Relaxed structures: Fm-3m YH2(111) on P-6m2 WC(10-11)

8 cells of YH2(111) on 9 of WC(10-11), with [10-1] along [10-1-2]; the film is strained by +3.2% and +2.8% in the plane and −0.8% along its normal. The learned potential PET-MAD placed the film on the substrate, for up to three pairs of terminations. DFT then relaxed up to 6 Å on each side of the interface, with the rest of the substrate held and the rest of the film rigid, and the same atoms of each slab alone.

The interface (63 C, 64 H, 63 W and 32 Y atoms), relaxed in r2SCAN+rVV10:
222
Lattice="0 7.5774 0 -13.0721 3.7887 0 0 0 38.4" pbc="T T F"
C -8.717 2.945 7.319
C -5.812 2.945 7.319
C -2.908 2.945 7.319
C -0.003 2.945 7.319
C -10.17 6.734 7.319
C -7.265 6.734 7.319
C -4.36 6.734 7.319
C -1.455 6.734 7.319
C -11.622 10.522 7.319
W -4.355 1.397 7.605
W -1.45 1.397 7.605
W -11.618 5.185 7.605
W -8.713 5.185 7.605
W -5.808 5.185 7.605
W -2.903 5.185 7.605
W -13.07 8.974 7.605
W -10.165 8.974 7.605
W -7.26 8.974 7.605
C -2.905 0.858 9.161
C -0.001 0.858 9.161
C -10.168 4.646 9.161
C -7.263 4.646 9.161
C -4.358 4.646 9.161
C -1.453 4.646 9.161
C -11.62 8.435 9.161
C -8.715 8.435 9.161
C -5.81 8.435 9.161
W -8.716 3.023 9.454
W -5.811 3.023 9.454
W -2.906 3.023 9.454
W -0.001 3.023 9.454
W -10.168 6.812 9.454
W -7.263 6.812 9.454
W -4.358 6.812 9.454
W -1.453 6.812 9.454
W -11.62 10.601 9.454
C -7.264 2.513 11.057
C -4.359 2.513 11.057
C -1.454 2.513 11.057
C -11.621 6.301 11.057
C -8.716 6.301 11.057
C -5.811 6.301 11.057
C -2.906 6.301 11.057
C -0.001 6.301 11.057
C -10.169 10.09 11.057
W -2.905 0.902 11.361
W 0 0.901 11.361
W -10.167 4.69 11.361
W -7.262 4.69 11.361
W -4.357 4.69 11.361
W -1.452 4.69 11.361
W -11.62 8.479 11.361
W -8.715 8.479 11.361
W -5.81 8.479 11.361
C -11.62 4.182 12.94
C -8.715 4.182 12.94
C -5.81 4.182 12.94
C -2.905 4.182 12.94
C 0 4.182 12.94
C -10.167 7.971 12.94
C -7.262 7.971 12.94
C -4.357 7.971 12.94
C -1.452 7.971 12.94
W -7.262 2.566 13.253
W -4.357 2.566 13.253
W -1.452 2.566 13.253
W -11.62 6.355 13.253
W -8.715 6.355 13.253
W -5.81 6.355 13.253
W -2.905 6.355 13.253
W 0 6.355 13.253
W -10.167 10.143 13.253
C -5.811 2.066 14.831
C -2.908 2.059 14.826
C 0 2.057 14.82
C -10.165 5.843 14.824
C -7.261 5.848 14.83
C -4.358 5.849 14.825
C -1.451 5.847 14.829
C -11.617 9.642 14.825
C -8.714 9.638 14.839
W -1.453 0.445 15.127
W -11.618 4.235 15.127
W -8.715 4.232 15.134
W -5.817 4.237 15.13
W -2.907 4.235 15.124
W -13.071 8.023 15.12
W -10.161 8.024 15.123
W -7.261 8.027 15.131
W -4.356 8.025 15.126
C -10.165 3.734 16.707
C -7.257 3.736 16.717
C -4.358 3.73 16.694
C -1.453 3.72 16.684
C -11.623 7.519 16.657
C -8.713 7.521 16.689
C -5.815 7.532 16.694
C -2.904 7.526 16.697
C -0.004 7.523 16.706
W -5.815 2.123 17.035
W -2.913 2.09 17.029
W -13.071 5.887 17.012
W -10.168 5.89 17.021
W -7.256 5.901 17.035
W -4.348 5.913 17.017
W -1.445 5.908 17.032
W -11.619 9.705 17.025
W -8.722 9.691 17.064
C -4.384 1.64 18.639
C -1.49 1.573 18.649
C -11.615 5.435 18.627
C -8.68 5.357 18.64
C -2.848 5.379 18.607
C -0.008 5.442 18.633
C -5.75 5.457 18.606
C -10.204 9.193 18.597
C -7.325 9.201 18.689
W -1.397 3.72 18.78
W -4.296 3.817 18.799
W -8.813 7.5 18.836
W -11.676 7.599 18.781
W -5.865 7.627 18.825
W -13.057 3.816 18.853
W -10.172 3.799 18.871
W -7.124 3.799 18.873
W -2.979 7.538 18.857
H -2.828 3.275 20.089
H -9.552 3.187 20.528
H -9.353 6.987 20.596
H -11.758 8.091 20.57
H -12.867 4.343 20.689
H -6.621 4.34 20.659
H -3.127 7.041 20.694
H -5.972 8.152 20.706
Y -2.032 5.113 21.21
Y -5.259 6.152 21.216
Y -1.8 1.144 21.3
Y -5.199 2.624 21.349
Y -8.543 4.946 21.318
Y -11.711 6.15 21.265
Y -11.625 10.093 21.272
Y -8.128 8.648 21.375
H -0.675 2.912 22.024
H -3.862 1.123 22.108
H -7.287 2.921 22.128
H -10.576 4.515 22.14
H -4.027 4.547 22.052
H -7.28 6.631 22.1
H -0.724 6.656 22.077
H -10.226 8.684 22.142
H -1.83 4.729 23.515
H -11.617 6.579 23.544
H -5.095 6.565 23.529
H -1.823 0.944 23.582
H -5.098 2.81 23.61
H -8.393 4.726 23.597
H -8.316 8.494 23.626
H -11.63 10.343 23.573
Y -7.262 2.832 24.32
Y -0.719 2.856 24.262
Y -10.552 4.701 24.332
Y -3.987 4.702 24.295
Y -7.255 6.608 24.31
Y -0.725 6.612 24.28
Y -10.505 8.475 24.287
Y -4.01 8.491 24.265
H -9.448 2.805 25.012
H -2.901 2.805 25.003
H -12.733 4.711 25.015
H -6.167 4.714 25.023
H -9.449 6.586 25.025
H -2.912 6.608 25.013
H -12.703 8.502 24.999
H -6.172 8.493 25.024
H -7.27 2.813 26.54
H -0.734 2.813 26.54
H -10.538 4.708 26.54
H -4.002 4.708 26.54
H -7.27 6.602 26.54
H -0.734 6.602 26.54
H -10.538 8.496 26.54
H -4.002 8.496 26.54
Y -9.45 2.811 27.261
Y -2.914 2.811 27.261
Y -12.718 4.705 27.261
Y -6.182 4.705 27.261
Y -9.45 6.599 27.261
Y -2.914 6.599 27.261
Y -12.718 8.494 27.261
Y -6.182 8.494 27.261
H -1.825 0.921 27.996
H -5.093 2.816 27.996
H -8.361 4.71 27.996
H -1.825 4.71 27.996
H -11.629 6.604 27.996
H -5.093 6.604 27.996
H -8.361 8.499 27.996
H -11.629 10.393 27.996
H -9.45 2.82 29.565
H -2.914 2.82 29.565
H -12.718 4.714 29.565
H -6.182 4.714 29.565
H -9.45 6.609 29.565
H -2.914 6.609 29.565
H -12.718 8.503 29.565
H -6.182 8.503 29.565
Y -1.822 0.923 30.183
Y -5.09 2.817 30.183
Y -8.358 4.712 30.183
Y -1.822 4.712 30.183
Y -11.626 6.606 30.183
Y -5.09 6.606 30.183
Y -8.358 8.5 30.183
Y -11.626 10.395 30.183
H -7.262 2.826 31.082
H -0.726 2.826 31.082
H -10.53 4.72 31.082
H -3.994 4.72 31.082
H -7.262 6.614 31.082
H -0.726 6.614 31.082
H -10.53 8.509 31.082
H -3.994 8.509 31.082

The strained slab of Fm-3m YH2(111) alone (64 H and 32 Y atoms), relaxed in r2SCAN+rVV10:
96
Lattice="0 7.5774 0 -13.0721 3.7887 0 0 0 24" pbc="T T F"
H -9.446 2.795 6.74
H -2.91 2.795 6.74
H -12.714 4.689 6.74
H -6.178 4.689 6.74
H -9.446 6.583 6.74
H -2.91 6.583 6.74
H -12.714 8.478 6.74
H -6.178 8.478 6.74
Y -1.822 0.901 7.65
Y -5.09 2.795 7.65
Y -8.358 4.689 7.65
Y -1.822 4.689 7.65
Y -11.626 6.584 7.65
Y -5.09 6.584 7.65
Y -8.358 8.478 7.65
Y -11.626 10.372 7.65
H -7.269 2.795 8.224
H -0.733 2.795 8.224
H -10.537 4.689 8.224
H -4.001 4.689 8.224
H -7.269 6.583 8.224
H -0.733 6.583 8.224
H -10.537 8.478 8.224
H -4.001 8.478 8.224
H -1.812 0.9 9.814
H -5.08 2.795 9.814
H -8.348 4.689 9.814
H -1.812 4.689 9.814
H -11.616 6.583 9.814
H -5.08 6.583 9.814
H -8.348 8.478 9.814
H -11.616 10.372 9.814
Y -7.259 2.795 10.511
Y -0.723 2.795 10.511
Y -10.527 4.689 10.511
Y -3.991 4.689 10.511
Y -7.259 6.584 10.511
Y -0.723 6.584 10.511
Y -10.527 8.478 10.511
Y -3.991 8.478 10.511
H -9.449 2.792 11.259
H -2.913 2.792 11.259
H -12.717 4.687 11.259
H -6.181 4.687 11.259
H -9.449 6.581 11.259
H -2.913 6.581 11.259
H -12.717 8.475 11.259
H -6.181 8.475 11.259
H -7.26 2.798 12.763
H -0.724 2.798 12.763
H -10.528 4.692 12.763
H -3.992 4.692 12.763
H -7.26 6.587 12.763
H -0.724 6.587 12.763
H -10.528 8.481 12.763
H -3.992 8.481 12.763
Y -9.44 2.796 13.484
Y -2.904 2.796 13.484
Y -12.708 4.69 13.484
Y -6.172 4.69 13.484
Y -9.44 6.584 13.484
Y -2.904 6.584 13.484
Y -12.708 8.479 13.484
Y -6.172 8.479 13.484
H -1.814 0.906 14.219
H -5.082 2.8 14.219
H -8.35 4.695 14.219
H -1.814 4.695 14.219
H -11.618 6.589 14.219
H -5.082 6.589 14.219
H -8.35 8.484 14.219
H -11.618 10.378 14.219
H -9.44 2.805 15.788
H -2.904 2.805 15.788
H -12.708 4.699 15.788
H -6.172 4.699 15.788
H -9.44 6.594 15.788
H -2.904 6.594 15.788
H -12.708 8.488 15.788
H -6.172 8.488 15.788
Y -1.811 0.908 16.406
Y -5.08 2.802 16.406
Y -8.348 4.697 16.406
Y -1.811 4.697 16.406
Y -11.616 6.591 16.406
Y -5.08 6.591 16.406
Y -8.348 8.485 16.406
Y -11.616 10.38 16.406
H -7.252 2.811 17.305
H -0.716 2.811 17.305
H -10.52 4.705 17.305
H -3.984 4.705 17.305
H -7.252 6.599 17.305
H -0.716 6.599 17.305
H -10.52 8.493 17.305
H -3.984 8.493 17.305
